Relaxed structures from a DFT study of gaseous AlH3(NH3); name: amminetrihydridoaluminium

They can include metastable forms and fragments. An ion may have rearranged or come apart. Learned potentials proposed many of the starting structures.

The neutral form of AlH3(NH3) (1 Al, 6 H and 1 N atoms, singlet), relaxed in ωB97X-D3(BJ):
8
pbc="F F F"
Al -0.606 -0.847 -0.248
H 0.54 -1.848 -0.747
H -1.54 -0.18 -1.364
H -1.258 -1.13 1.187
N 0.562 0.786 0.23
H 1.239 0.55 0.949
H 1.071 1.118 -0.583
H -0.009 1.552 0.576

The cation of AlH3(NH3) (1 Al, 6 H and 1 N atoms, charge +1, doublet), relaxed in ωB97X-D3(BJ):
8
pbc="F F F"
Al -0.287 -0.877 -0.297
H 0.682 -1.967 -0.818
H -1.821 -0.406 -0.754
H -1.653 -0.934 0.659
N 0.628 0.8 0.227
H 1.321 0.649 0.964
H 1.142 1.219 -0.552
H -0.013 1.516 0.571
